Relaxed structures from a DFT study of S substituting for Mo at the (114)[1-10] symmetric tilt grain boundary in C11b MoSi2

They can include metastable forms and reference structures, such as a clean host or a free molecule. Learned potentials proposed many of the starting structures, and made any amorphous part.

A periodic cell (47 Mo, 1 S and 96 Si atoms), relaxed in r2SCAN with the first 24 atoms held:
144
Lattice="6.792 -5.9819 0 6.792 5.9819 0 0 0 24.0344" pbc="T T T"
Si 7.597 -3.349 0.242
Si 5.333 2.633 0.242
Si 9.861 2.633 0.242
Mo 2.32 -0.952 0.492
Mo 6.848 -0.952 0.492
Mo 11.376 -0.952 0.492
Si 2.655 1.518 0.981
Si 7.183 1.518 0.981
Si 11.711 1.518 0.981
Si 4.716 -1.73 1.651
Si 9.244 -1.73 1.651
Si 6.98 4.252 1.651
Si 2.054 0.121 22.04
Si 6.582 0.121 22.04
Si 11.11 0.121 22.04
Si 6.552 -2.538 22.349
Si 4.288 3.444 22.349
Si 8.816 3.444 22.349
Mo 6.556 -5.119 22.925
Mo 4.292 0.863 22.925
Mo 8.82 0.863 22.925
Si 4.53 -1.563 23.307
Si 9.058 -1.563 23.307
Si 6.794 4.419 23.307
Mo 7.042 -5.201 2.059
Mo 4.78 0.779 2.059
Mo 9.306 0.781 2.065
Si 6.967 -2.634 2.549
Si 4.703 3.347 2.545
Si 9.231 3.347 2.547
Si 2.486 -0.051 2.993
Si 7.015 -0.053 2.997
Si 11.541 -0.051 2.997
Mo 4.736 -3.475 3.512
Mo 9.264 -3.477 3.505
Mo 7.002 2.503 3.51
Si 4.742 -0.902 4.038
Si 9.27 -0.901 4.043
Si 7.006 5.081 4.037
Si 6.999 -4.331 4.474
Si 4.736 1.648 4.469
Si 9.265 1.648 4.479
Mo 2.482 -1.773 4.981
Mo 7.014 -1.768 4.986
Mo 11.533 -1.769 4.974
Si 2.478 0.781 5.481
Si 7.002 0.782 5.492
Si 11.539 0.789 5.494
Si 9.271 -2.632 5.947
Si 4.749 -2.615 5.957
Si 7.001 3.363 5.955
Mo 0.216 -0.052 6.45
Mo 4.744 -0.053 6.454
Mo 9.275 -0.055 6.501
Si 7.015 -3.466 6.98
Si 4.742 2.502 6.955
Si 9.273 2.551 6.96
Si 2.479 -0.89 7.446
Si 11.54 -0.908 7.435
Si 7.002 -0.897 7.461
Mo 2.468 1.627 7.938
Mo 7.005 1.629 7.958
Mo 11.557 1.655 7.964
Si 9.264 -1.832 8.385
Si 7.004 4.245 8.438
Si 4.732 -1.733 8.46
Si 9.284 0.938 8.836
Si 7.049 -5.181 8.892
Si 4.723 0.778 8.894
Mo 4.742 3.332 9.315
Mo 6.998 -2.614 9.413
Mo 9.248 3.385 9.369
Si 11.653 -0.13 9.898
Si 2.475 -0.094 10.035
Si 6.896 -0.105 10.009
Si 4.758 -3.397 10.35
Si 9.321 -3.402 10.288
Si 6.957 2.543 10.308
Mo 4.736 -0.854 10.893
S 9.583 -0.098 10.87
Mo 7.02 5.122 10.895
Si 6.798 -4.411 11.294
Si 4.507 1.594 11.266
Si 8.962 1.974 11.45
Si 8.328 -2.558 12.167
Si 5.969 3.415 12.275
Si 3.903 -2.608 12.383
Mo 2.19 0.943 12.53
Mo 11.271 0.934 12.499
Mo 6.639 1.03 12.557
Si 1.892 -1.529 12.994
Si 6.474 -1.463 12.995
Si 10.967 -1.562 13.205
Si 6.635 -4.242 13.664
Si 4.335 1.716 13.677
Si 8.805 1.662 13.76
Mo 4.287 -0.791 14.103
Mo 8.831 -0.804 14.136
Mo 6.559 5.221 14.095
Si 4.356 -3.374 14.618
Si 8.88 -3.357 14.585
Si 6.601 2.655 14.592
Si 2.063 0.049 15.042
Si 6.564 0.062 15.047
Si 11.117 0.06 15.075
Mo 6.586 -2.501 15.52
Mo 8.848 3.47 15.536
Mo 4.323 3.475 15.579
Si 6.595 -5.072 16.082
Si 4.319 0.908 16.084
Si 8.844 0.894 16.118
Si 4.324 -1.652 16.523
Si 8.849 -1.651 16.529
Si 6.593 4.335 16.529
Mo 2.053 1.769 17.026
Mo 6.58 1.775 17.033
Mo 11.113 1.772 17.029
Si 2.055 -0.786 17.536
Si 6.581 -0.786 17.538
Si 11.114 -0.788 17.549
Si 6.588 -3.359 18.005
Si 4.319 2.617 18.024
Si 8.846 2.626 18.009
Mo 4.316 0.054 18.498
Mo 8.844 0.054 18.506
Mo 13.375 0.061 18.499
Si 4.318 -2.514 19.034
Si 8.846 -2.515 19.035
Si 6.582 3.469 19.035
Si 2.054 0.898 19.5
Si 6.58 0.9 19.501
Si 11.111 0.899 19.503
Mo 2.058 -1.641 19.988
Mo 6.585 -1.642 19.986
Mo 11.113 -1.642 19.993
Si 6.585 -4.235 20.497
Si 4.32 1.744 20.5
Si 8.849 1.746 20.499
Si 4.314 -0.784 20.936
Si 8.841 -0.785 20.939
Si 6.579 5.199 20.936
Mo 4.33 -3.35 21.434
Mo 8.857 -3.351 21.435
Mo 6.593 2.631 21.435

A slab (47 Mo, 1 S and 96 Si atoms, net moment 1.6 μB), relaxed in r2SCAN with the first 24 atoms held:
144
Lattice="6.792 -5.9819 0 6.792 5.9819 0 0 0 35.92" pbc="T T F"
Si 2.052 0.13 16.226
Si 6.58 0.13 16.226
Si 11.108 0.13 16.226
Si 6.548 -2.53 16.537
Si 4.284 3.452 16.537
Si 8.812 3.452 16.537
Mo 6.553 -5.111 17.121
Mo 4.289 0.871 17.121
Mo 8.817 0.871 17.121
Si 4.532 -1.551 17.494
Si 9.06 -1.551 17.494
Si 6.796 4.431 17.494
Si 7.612 -3.339 18.455
Si 5.348 2.643 18.455
Si 9.876 2.643 18.455
Mo 2.321 -0.945 18.718
Mo 6.849 -0.945 18.718
Mo 11.377 -0.945 18.718
Si 2.659 1.523 19.21
Si 7.187 1.523 19.21
Si 11.715 1.523 19.21
Si 4.719 -1.729 19.872
Si 9.247 -1.729 19.872
Si 6.983 4.253 19.872
Si 4.024 -2.664 6.495
Si 8.551 -2.664 6.495
Si 6.288 3.319 6.495
Mo 2.046 0.941 6.883
Mo 6.574 0.942 6.883
Mo 11.102 0.941 6.883
Si 1.989 -1.564 7.262
Si 6.517 -1.564 7.262
Si 11.045 -1.564 7.262
Si 6.567 -4.23 7.659
Si 4.303 1.752 7.659
Si 8.831 1.752 7.659
Mo 4.311 -0.801 8.267
Mo 8.839 -0.801 8.267
Mo 6.575 5.181 8.267
Si 4.335 -3.384 8.798
Si 8.862 -3.384 8.798
Si 6.599 2.598 8.799
Si 2.05 0.057 9.236
Si 6.578 0.057 9.235
Si 11.106 0.057 9.235
Mo 6.578 -2.504 9.715
Mo 4.314 3.478 9.715
Mo 8.842 3.478 9.715
Si 6.58 -5.054 10.209
Si 4.316 0.928 10.209
Si 8.844 0.928 10.209
Si 4.318 -1.641 10.687
Si 8.845 -1.641 10.687
Si 6.582 4.341 10.687
Mo 2.05 1.774 11.225
Mo 6.578 1.774 11.225
Mo 11.106 1.774 11.225
Si 2.052 -0.785 11.707
Si 6.58 -0.785 11.707
Si 11.108 -0.785 11.707
Si 6.58 -3.359 12.182
Si 4.316 2.623 12.182
Si 8.844 2.623 12.182
Mo 4.315 0.063 12.679
Mo 8.843 0.063 12.679
Mo 13.371 0.063 12.679
Si 4.314 -2.508 13.211
Si 8.842 -2.508 13.21
Si 6.578 3.474 13.211
Si 2.051 0.905 13.679
Si 6.579 0.905 13.679
Si 11.107 0.905 13.679
Mo 2.054 -1.634 14.179
Mo 6.582 -1.634 14.179
Mo 11.11 -1.634 14.179
Si 6.581 -4.227 14.678
Si 4.317 1.755 14.678
Si 8.845 1.755 14.678
Si 4.311 -0.773 15.113
Si 8.839 -0.773 15.113
Si 6.575 5.209 15.113
Mo 4.326 -3.342 15.627
Mo 8.854 -3.342 15.626
Mo 6.59 2.64 15.627
Mo 7.046 -5.198 20.284
Mo 4.782 0.782 20.288
Mo 9.308 0.785 20.285
Si 6.973 -2.63 20.782
Si 4.707 3.345 20.774
Si 9.233 3.35 20.784
Si 2.488 -0.047 21.234
Si 7.016 -0.043 21.239
Si 11.544 -0.049 21.227
Mo 4.737 -3.474 21.736
Mo 9.268 -3.474 21.735
Mo 7.002 2.51 21.747
Si 4.742 -0.901 22.277
Si 9.271 -0.903 22.27
Si 7.009 5.082 22.273
Si 7.006 -4.328 22.709
Si 4.737 1.649 22.713
Si 9.262 1.649 22.714
Mo 2.481 -1.774 23.225
Mo 7.015 -1.762 23.213
Mo 11.539 -1.773 23.202
Si 2.481 0.787 23.734
Si 11.543 0.794 23.716
Si 7.003 0.798 23.763
Si 4.746 -2.619 24.19
Si 9.272 -2.619 24.213
Si 7.008 3.36 24.213
Mo 0.223 -0.054 24.684
Mo 4.748 -0.057 24.697
Mo 9.27 -0.056 24.697
Si 7.018 -3.463 25.217
Si 4.749 2.49 25.216
Si 9.267 2.535 25.245
Si 11.554 -0.946 25.613
Si 2.462 -0.883 25.74
Si 7.01 -0.894 25.715
Mo 2.462 1.643 26.182
Mo 11.537 1.652 26.157
Mo 7.016 1.649 26.27
Si 4.728 -1.765 26.668
Si 7.027 4.255 26.735
Si 9.257 -1.746 26.754
Si 9.383 0.793 27.046
Si 6.953 -5.19 27.13
Si 4.715 0.761 27.155
Mo 6.995 -2.647 27.635
Mo 4.741 3.336 27.575
Mo 9.278 3.349 27.655
Si 11.47 -0.194 28.011
Si 6.896 -0.242 28.256
Si 2.433 -0.09 28.285
Si 9.416 -3.349 28.579
Si 4.745 -3.415 28.65
Si 6.832 2.866 28.864
Mo 4.67 -0.885 29.04
Si 8.463 1.259 29.119
Mo 6.842 5.289 29.086
Si 7.547 -4.36 29.429
Si 4.798 1.514 29.473
S 11.584 0.646 30.019

A slab (48 Mo and 96 Si atoms, net moment 0.7 μB), relaxed in r2SCAN with the first 24 atoms held:
144
Lattice="6.792 -5.9819 0 6.792 5.9819 0 0 0 35.92" pbc="T T F"
Si 2.052 0.13 16.226
Si 6.58 0.13 16.226
Si 11.108 0.13 16.226
Si 6.548 -2.53 16.537
Si 4.284 3.452 16.537
Si 8.812 3.452 16.537
Mo 6.553 -5.111 17.121
Mo 4.289 0.871 17.121
Mo 8.817 0.871 17.121
Si 4.532 -1.551 17.494
Si 9.06 -1.551 17.494
Si 6.796 4.431 17.494
Si 7.612 -3.339 18.455
Si 5.348 2.643 18.455
Si 9.876 2.643 18.455
Mo 2.321 -0.945 18.718
Mo 6.849 -0.945 18.718
Mo 11.377 -0.945 18.718
Si 2.659 1.523 19.21
Si 7.187 1.523 19.21
Si 11.715 1.523 19.21
Si 4.719 -1.729 19.872
Si 9.247 -1.729 19.872
Si 6.983 4.253 19.872
Si 4.021 -2.664 6.495
Si 8.549 -2.664 6.495
Si 6.285 3.318 6.495
Mo 2.046 0.941 6.883
Mo 6.574 0.941 6.883
Mo 11.102 0.941 6.883
Si 1.989 -1.564 7.262
Si 6.517 -1.564 7.262
Si 11.045 -1.564 7.262
Si 6.567 -4.23 7.66
Si 4.303 1.752 7.66
Si 8.831 1.752 7.66
Mo 4.311 -0.801 8.267
Mo 8.839 -0.801 8.267
Mo 6.575 5.181 8.267
Si 4.335 -3.384 8.798
Si 8.863 -3.384 8.798
Si 6.599 2.598 8.798
Si 2.05 0.057 9.235
Si 6.578 0.057 9.235
Si 11.106 0.057 9.235
Mo 6.578 -2.504 9.715
Mo 4.314 3.478 9.715
Mo 8.842 3.478 9.715
Si 6.58 -5.054 10.209
Si 4.316 0.927 10.209
Si 8.844 0.928 10.209
Si 4.318 -1.641 10.687
Si 8.846 -1.641 10.687
Si 6.582 4.341 10.687
Mo 2.05 1.774 11.224
Mo 6.578 1.774 11.224
Mo 11.106 1.774 11.224
Si 2.052 -0.785 11.707
Si 6.58 -0.785 11.707
Si 11.108 -0.785 11.707
Si 6.58 -3.359 12.182
Si 4.316 2.623 12.182
Si 8.844 2.623 12.182
Mo 4.315 0.063 12.678
Mo 8.843 0.063 12.678
Mo 13.371 0.063 12.678
Si 4.314 -2.508 13.21
Si 8.842 -2.508 13.21
Si 6.578 3.474 13.21
Si 2.051 0.905 13.679
Si 6.579 0.905 13.679
Si 11.107 0.905 13.679
Mo 2.054 -1.634 14.179
Mo 6.582 -1.634 14.179
Mo 11.11 -1.634 14.179
Si 6.581 -4.227 14.678
Si 4.317 1.755 14.678
Si 8.845 1.755 14.678
Si 4.311 -0.773 15.113
Si 8.839 -0.773 15.113
Si 6.575 5.209 15.113
Mo 4.327 -3.341 15.626
Mo 8.854 -3.341 15.626
Mo 6.59 2.64 15.626
Mo 7.045 -5.198 20.284
Mo 4.781 0.784 20.284
Mo 9.309 0.784 20.284
Si 6.971 -2.632 20.782
Si 4.707 3.349 20.782
Si 9.235 3.35 20.782
Si 2.488 -0.047 21.236
Si 7.016 -0.047 21.236
Si 11.544 -0.047 21.236
Mo 4.738 -3.473 21.734
Mo 9.266 -3.473 21.734
Mo 7.002 2.509 21.734
Si 4.745 -0.902 22.273
Si 9.273 -0.902 22.273
Si 7.009 5.08 22.273
Si 7.003 -4.332 22.713
Si 4.739 1.65 22.713
Si 9.267 1.65 22.713
Mo 2.485 -1.769 23.214
Mo 7.013 -1.769 23.214
Mo 11.541 -1.769 23.214
Si 2.479 0.79 23.738
Si 7.008 0.79 23.738
Si 11.536 0.79 23.737
Si 4.747 -2.626 24.2
Si 9.275 -2.626 24.2
Si 7.011 3.356 24.2
Mo 0.217 -0.057 24.689
Mo 4.745 -0.057 24.689
Mo 9.273 -0.057 24.689
Si 7.012 -3.471 25.229
Si 4.748 2.511 25.228
Si 9.276 2.512 25.229
Si 2.482 -0.901 25.71
Si 7.009 -0.901 25.709
Si 11.538 -0.902 25.708
Mo 2.482 1.649 26.192
Mo 7.009 1.649 26.192
Mo 11.538 1.649 26.192
Si 4.745 -1.771 26.68
Si 9.273 -1.772 26.679
Si 7.009 4.211 26.68
Si 7.032 -5.212 27.121
Si 4.767 0.769 27.121
Si 9.296 0.77 27.121
Mo 7.008 -2.632 27.638
Mo 4.741 3.348 27.638
Mo 9.268 3.349 27.639
Si 2.469 -0.081 28.262
Si 6.998 -0.08 28.261
Si 11.526 -0.081 28.254
Si 4.683 -3.393 28.648
Si 9.209 -3.393 28.651
Si 6.945 2.591 28.65
Mo 4.744 -0.885 29.03
Mo 9.272 -0.886 29.03
Mo 7.002 5.098 29.03
Si 6.713 -4.489 29.421
Si 4.442 1.489 29.422
Si 8.963 1.489 29.42

A slab (47 Mo, 1 S and 96 Si atoms, net moment 1 μB), relaxed in r2SCAN with the first 24 atoms held:
144
Lattice="6.792 -5.9819 0 6.792 5.9819 0 0 0 35.92" pbc="T T F"
Si 2.052 0.13 16.226
Si 6.58 0.13 16.226
Si 11.108 0.13 16.226
Si 6.548 -2.53 16.537
Si 4.284 3.452 16.537
Si 8.812 3.452 16.537
Mo 6.553 -5.111 17.121
Mo 4.289 0.871 17.121
Mo 8.817 0.871 17.121
Si 4.532 -1.551 17.494
Si 9.06 -1.551 17.494
Si 6.796 4.431 17.494
Si 7.612 -3.339 18.455
Si 5.348 2.643 18.455
Si 9.876 2.643 18.455
Mo 2.321 -0.945 18.718
Mo 6.849 -0.945 18.718
Mo 11.377 -0.945 18.718
Si 2.659 1.523 19.21
Si 7.187 1.523 19.21
Si 11.715 1.523 19.21
Si 4.719 -1.729 19.872
Si 9.247 -1.729 19.872
Si 6.983 4.253 19.872
S 4.17 0.621 6.018
Si 3.95 -2.686 6.432
Si 6.328 3.409 6.497
Si 8.129 -2.978 6.737
Mo 11.059 0.914 6.867
Mo 6.498 0.975 6.894
Si 11.029 -1.569 7.224
Si 6.453 -1.452 7.172
Si 1.954 -1.647 7.333
Si 8.826 1.741 7.633
Si 6.453 -4.384 7.697
Si 4.36 1.828 7.785
Mo 4.295 -0.784 8.212
Mo 8.825 -0.783 8.296
Mo 6.566 5.164 8.312
Si 4.32 -3.38 8.76
Si 6.618 2.604 8.805
Si 8.943 -3.375 8.877
Si 2.042 0.067 9.144
Si 6.581 0.076 9.224
Si 11.079 0.065 9.234
Mo 6.569 -2.504 9.648
Mo 4.324 3.493 9.742
Mo 8.855 3.481 9.734
Si 6.581 -5.059 10.216
Si 4.31 0.907 10.235
Si 8.84 0.939 10.196
Si 4.32 -1.654 10.706
Si 8.837 -1.619 10.68
Si 6.595 4.343 10.712
Mo 2.05 1.778 11.212
Mo 6.575 1.771 11.23
Mo 11.11 1.782 11.219
Si 2.055 -0.77 11.688
Si 6.576 -0.782 11.702
Si 11.112 -0.775 11.717
Si 6.576 -3.354 12.17
Si 4.321 2.626 12.194
Si 8.843 2.617 12.193
Mo 4.314 0.063 12.676
Mo 8.838 0.058 12.672
Mo 13.375 0.067 12.683
Si 4.312 -2.508 13.211
Si 8.841 -2.51 13.211
Si 6.581 3.477 13.215
Si 2.052 0.901 13.684
Si 6.578 0.907 13.68
Si 11.106 0.91 13.675
Mo 2.055 -1.634 14.178
Mo 6.582 -1.634 14.168
Mo 11.107 -1.634 14.176
Si 6.582 -4.226 14.679
Si 4.316 1.755 14.684
Si 8.846 1.754 14.681
Si 4.311 -0.776 15.116
Si 8.839 -0.774 15.114
Si 6.576 5.21 15.115
Mo 4.327 -3.342 15.623
Mo 8.854 -3.341 15.624
Mo 6.59 2.639 15.625
Mo 7.046 -5.198 20.284
Mo 4.782 0.784 20.284
Mo 9.31 0.784 20.284
Si 6.972 -2.633 20.781
Si 4.708 3.349 20.781
Si 9.236 3.349 20.781
Si 2.489 -0.047 21.236
Si 7.016 -0.047 21.236
Si 11.544 -0.047 21.236
Mo 4.739 -3.474 21.733
Mo 9.267 -3.474 21.733
Mo 7.003 2.509 21.733
Si 4.746 -0.902 22.273
Si 9.274 -0.902 22.273
Si 7.01 5.08 22.273
Si 7.004 -4.332 22.712
Si 4.74 1.65 22.712
Si 9.268 1.65 22.712
Mo 2.486 -1.769 23.214
Mo 7.014 -1.769 23.214
Mo 11.542 -1.769 23.214
Si 2.48 0.79 23.737
Si 7.008 0.79 23.737
Si 11.536 0.79 23.737
Si 4.748 -2.625 24.199
Si 9.276 -2.625 24.199
Si 7.012 3.357 24.199
Mo 0.218 -0.057 24.69
Mo 4.746 -0.057 24.69
Mo 9.274 -0.057 24.689
Si 7.013 -3.47 25.228
Si 4.749 2.512 25.228
Si 9.277 2.512 25.228
Si 2.482 -0.901 25.708
Si 7.01 -0.901 25.708
Si 11.538 -0.901 25.708
Mo 2.482 1.649 26.192
Mo 7.01 1.649 26.192
Mo 11.538 1.649 26.192
Si 4.745 -1.772 26.679
Si 9.273 -1.772 26.679
Si 7.009 4.21 26.679
Si 7.032 -5.211 27.12
Si 4.768 0.771 27.121
Si 9.296 0.771 27.12
Mo 7.006 -2.631 27.639
Mo 4.742 3.351 27.639
Mo 9.27 3.351 27.639
Si 2.471 -0.079 28.255
Si 6.998 -0.079 28.255
Si 11.526 -0.079 28.255
Si 4.682 -3.392 28.65
Si 9.21 -3.392 28.65
Si 6.946 2.59 28.65
Mo 4.743 -0.886 29.03
Mo 9.271 -0.885 29.03
Mo 7.007 5.096 29.03
Si 6.707 -4.49 29.422
Si 4.443 1.492 29.422
Si 8.971 1.492 29.422

A slab (47 Mo, 1 S and 96 Si atoms, net moment 0.5 μB), relaxed in r2SCAN with the first 24 atoms held:
144
Lattice="6.792 -5.9819 0 6.792 5.9819 0 0 0 35.92" pbc="T T F"
Si 2.052 0.13 16.226
Si 6.58 0.13 16.226
Si 11.108 0.13 16.226
Si 6.548 -2.53 16.537
Si 4.284 3.452 16.537
Si 8.812 3.452 16.537
Mo 6.553 -5.111 17.121
Mo 4.289 0.871 17.121
Mo 8.817 0.871 17.121
Si 4.532 -1.551 17.494
Si 9.06 -1.551 17.494
Si 6.796 4.431 17.494
Si 7.612 -3.339 18.455
Si 5.348 2.643 18.455
Si 9.876 2.643 18.455
Mo 2.321 -0.945 18.718
Mo 6.849 -0.945 18.718
Mo 11.377 -0.945 18.718
Si 2.659 1.523 19.21
Si 7.187 1.523 19.21
Si 11.715 1.523 19.21
Si 4.719 -1.729 19.872
Si 9.247 -1.729 19.872
Si 6.983 4.253 19.872
S 9.88 -1.03 5.863
Si 8.315 -2.723 6.395
Si 4.249 -2.7 6.457
Si 6.87 3.351 6.476
Mo 2.052 0.944 6.889
Mo 11.072 0.935 6.908
Mo 6.533 0.984 6.868
Si 2.086 -1.542 7.226
Si 6.511 -1.507 7.235
Si 11.333 -1.737 7.325
Si 6.549 -4.268 7.7
Si 4.301 1.725 7.66
Si 8.813 1.798 7.668
Mo 8.848 -0.794 8.24
Mo 4.318 -0.816 8.262
Mo 6.578 5.185 8.287
Si 8.868 -3.359 8.748
Si 4.311 -3.371 8.801
Si 6.55 2.59 8.802
Si 2.053 0.079 9.232
Si 6.605 0.063 9.225
Si 11.1 0.051 9.245
Mo 6.586 -2.494 9.702
Mo 4.308 3.474 9.711
Mo 8.834 3.484 9.712
Si 6.588 -5.043 10.223
Si 4.313 0.926 10.212
Si 8.836 0.926 10.213
Si 4.315 -1.642 10.682
Si 8.846 -1.647 10.686
Si 6.58 4.343 10.695
Mo 2.053 1.781 11.221
Mo 6.577 1.776 11.223
Mo 11.105 1.769 11.225
Si 2.051 -0.782 11.709
Si 6.579 -0.783 11.704
Si 11.105 -0.787 11.713
Si 6.579 -3.356 12.18
Si 4.317 2.618 12.191
Si 8.843 2.625 12.181
Mo 4.315 0.062 12.677
Mo 8.843 0.064 12.676
Mo 13.368 0.063 12.68
Si 4.314 -2.507 13.209
Si 8.841 -2.506 13.209
Si 6.578 3.475 13.213
Si 2.05 0.909 13.675
Si 6.58 0.904 13.68
Si 11.105 0.905 13.681
Mo 2.054 -1.633 14.177
Mo 6.581 -1.634 14.176
Mo 11.11 -1.635 14.179
Si 6.581 -4.226 14.678
Si 4.317 1.754 14.68
Si 8.845 1.755 14.678
Si 4.311 -0.774 15.114
Si 8.839 -0.774 15.114
Si 6.576 5.209 15.115
Mo 4.326 -3.342 15.625
Mo 8.854 -3.341 15.625
Mo 6.59 2.64 15.627
Mo 7.044 -5.198 20.285
Mo 4.784 0.783 20.286
Mo 9.309 0.783 20.29
Si 6.972 -2.632 20.783
Si 9.235 3.349 20.78
Si 4.707 3.35 20.781
Si 2.489 -0.046 21.231
Si 7.018 -0.049 21.235
Si 11.542 -0.047 21.235
Mo 4.736 -3.475 21.739
Mo 9.268 -3.472 21.735
Mo 7.004 2.507 21.735
Si 4.746 -0.901 22.273
Si 9.272 -0.905 22.279
Si 7.009 5.08 22.27
Si 7.005 -4.33 22.711
Si 9.267 1.647 22.716
Si 4.738 1.651 22.711
Mo 2.486 -1.773 23.213
Mo 7.018 -1.767 23.217
Mo 11.536 -1.765 23.214
Si 2.482 0.788 23.727
Si 6.999 0.789 23.735
Si 11.542 0.79 23.739
Si 4.752 -2.623 24.197
Si 9.274 -2.618 24.217
Si 7.009 3.359 24.191
Mo 0.224 -0.057 24.681
Mo 4.743 -0.059 24.685
Mo 9.273 -0.06 24.74
Si 7.019 -3.469 25.225
Si 4.744 2.509 25.221
Si 9.27 2.527 25.222
Si 2.491 -0.896 25.707
Si 7.009 -0.899 25.722
Si 11.532 -0.912 25.698
Mo 2.488 1.646 26.174
Mo 11.548 1.643 26.192
Mo 6.989 1.66 26.163
Si 4.734 -1.769 26.681
Si 7.017 4.219 26.655
Si 9.28 -1.798 26.756
Si 7.039 -5.217 27.124
Si 4.771 0.77 27.14
Si 9.287 0.853 27.09
Mo 7.003 -2.648 27.635
Mo 4.758 3.343 27.649
Mo 9.263 3.35 27.613
Si 6.962 -0.119 28.222
Si 11.626 -0.087 28.191
Si 2.484 -0.07 28.264
Si 9.217 -3.453 28.598
Si 7.023 2.595 28.618
Si 4.669 -3.427 28.671
Mo 4.726 -0.9 29.031
Mo 7.036 5.1 29.013
Si 6.847 -4.461 29.438
Si 8.869 1.08 29.399
Si 4.454 1.494 29.458

A slab (48 Mo and 96 Si atoms, net moment 0.3 μB), relaxed in r2SCAN with the first 24 atoms held:
144
Lattice="6.792 -5.9819 0 6.792 5.9819 0 0 0 35.92" pbc="T T F"
Si 2.052 0.13 16.226
Si 6.58 0.13 16.226
Si 11.108 0.13 16.226
Si 6.548 -2.53 16.537
Si 4.284 3.452 16.537
Si 8.812 3.452 16.537
Mo 6.553 -5.111 17.121
Mo 4.289 0.871 17.121
Mo 8.817 0.871 17.121
Si 4.532 -1.551 17.494
Si 9.06 -1.551 17.494
Si 6.796 4.431 17.494
Si 7.612 -3.339 18.455
Si 5.348 2.643 18.455
Si 9.876 2.643 18.455
Mo 2.321 -0.945 18.718
Mo 6.849 -0.945 18.718
Mo 11.377 -0.945 18.718
Si 2.659 1.523 19.21
Si 7.187 1.523 19.21
Si 11.715 1.523 19.21
Si 4.719 -1.729 19.872
Si 9.247 -1.729 19.872
Si 6.983 4.253 19.872
Mo 8.844 -0.423 5.984
Si 8.843 -2.808 6.157
Si 4.291 -2.695 6.479
Si 6.602 3.289 6.478
Mo 2.051 0.882 6.901
Mo 6.647 0.898 6.895
Mo 11.039 0.896 6.896
Si 2.052 -1.607 7.222
Si 6.588 -1.617 7.157
Si 11.1 -1.618 7.157
Si 8.844 1.897 7.533
Si 6.603 -4.2 7.592
Si 4.291 1.783 7.592
Mo 4.335 -0.808 8.233
Mo 6.56 5.174 8.235
Mo 8.843 -0.812 8.332
Si 8.843 -3.369 8.729
Si 4.304 -3.38 8.807
Si 6.589 2.603 8.806
Si 6.58 0.048 9.246
Si 11.107 0.048 9.247
Si 2.05 0.054 9.23
Mo 6.593 -2.495 9.699
Mo 4.3 3.487 9.7
Mo 8.843 3.491 9.727
Si 6.582 -5.045 10.194
Si 4.313 0.938 10.193
Si 8.843 0.948 10.222
Si 4.326 -1.633 10.671
Si 6.568 4.349 10.671
Si 8.843 -1.693 10.773
Mo 2.052 1.767 11.218
Mo 6.574 1.779 11.223
Mo 11.114 1.779 11.224
Si 2.051 -0.787 11.704
Si 6.577 -0.777 11.706
Si 11.11 -0.777 11.706
Si 6.581 -3.356 12.175
Si 4.316 2.626 12.175
Si 8.845 2.629 12.182
Mo 4.316 0.064 12.675
Mo 8.843 0.066 12.686
Mo 13.37 0.064 12.675
Si 4.316 -2.503 13.208
Si 8.842 -2.516 13.225
Si 6.577 3.479 13.208
Si 2.05 0.904 13.673
Si 6.577 0.906 13.681
Si 11.108 0.906 13.682
Mo 2.054 -1.635 14.179
Mo 6.583 -1.635 14.18
Mo 11.109 -1.635 14.18
Si 6.581 -4.227 14.676
Si 4.318 1.755 14.676
Si 8.845 1.757 14.679
Si 4.311 -0.772 15.111
Si 8.839 -0.773 15.117
Si 6.576 5.21 15.111
Mo 4.327 -3.341 15.626
Mo 8.855 -3.343 15.628
Mo 6.59 2.641 15.626
Mo 7.044 -5.198 20.285
Mo 4.783 0.783 20.286
Mo 9.309 0.784 20.29
Si 6.972 -2.632 20.783
Si 9.235 3.349 20.78
Si 4.707 3.35 20.781
Si 2.489 -0.046 21.231
Si 7.018 -0.048 21.235
Si 11.542 -0.047 21.235
Mo 4.736 -3.474 21.74
Mo 9.267 -3.471 21.735
Mo 7.004 2.507 21.735
Si 4.745 -0.901 22.273
Si 9.272 -0.904 22.279
Si 7.009 5.081 22.27
Si 7.005 -4.33 22.711
Si 9.266 1.647 22.716
Si 4.738 1.652 22.711
Mo 2.486 -1.773 23.213
Mo 7.018 -1.766 23.218
Mo 11.535 -1.765 23.215
Si 2.481 0.788 23.727
Si 6.999 0.789 23.735
Si 11.541 0.79 23.739
Si 4.752 -2.622 24.197
Si 9.274 -2.617 24.217
Si 7.008 3.359 24.191
Mo 0.224 -0.057 24.681
Mo 4.743 -0.059 24.686
Mo 9.272 -0.059 24.74
Si 7.018 -3.469 25.225
Si 4.744 2.509 25.222
Si 9.27 2.527 25.222
Si 2.49 -0.896 25.707
Si 7.008 -0.899 25.722
Si 11.532 -0.911 25.699
Mo 2.488 1.647 26.175
Mo 11.548 1.643 26.193
Mo 6.988 1.661 26.164
Si 4.734 -1.769 26.681
Si 7.017 4.22 26.656
Si 9.28 -1.798 26.756
Si 7.039 -5.216 27.125
Si 4.771 0.77 27.14
Si 9.287 0.853 27.089
Mo 7.003 -2.647 27.636
Mo 4.758 3.344 27.649
Mo 9.263 3.35 27.613
Si 6.963 -0.119 28.222
Si 11.626 -0.087 28.193
Si 2.484 -0.069 28.263
Si 9.217 -3.452 28.599
Si 7.022 2.596 28.619
Si 4.669 -3.428 28.671
Mo 4.725 -0.9 29.031
Mo 7.037 5.1 29.014
Si 6.848 -4.461 29.439
Si 8.87 1.081 29.396
Si 4.456 1.494 29.458
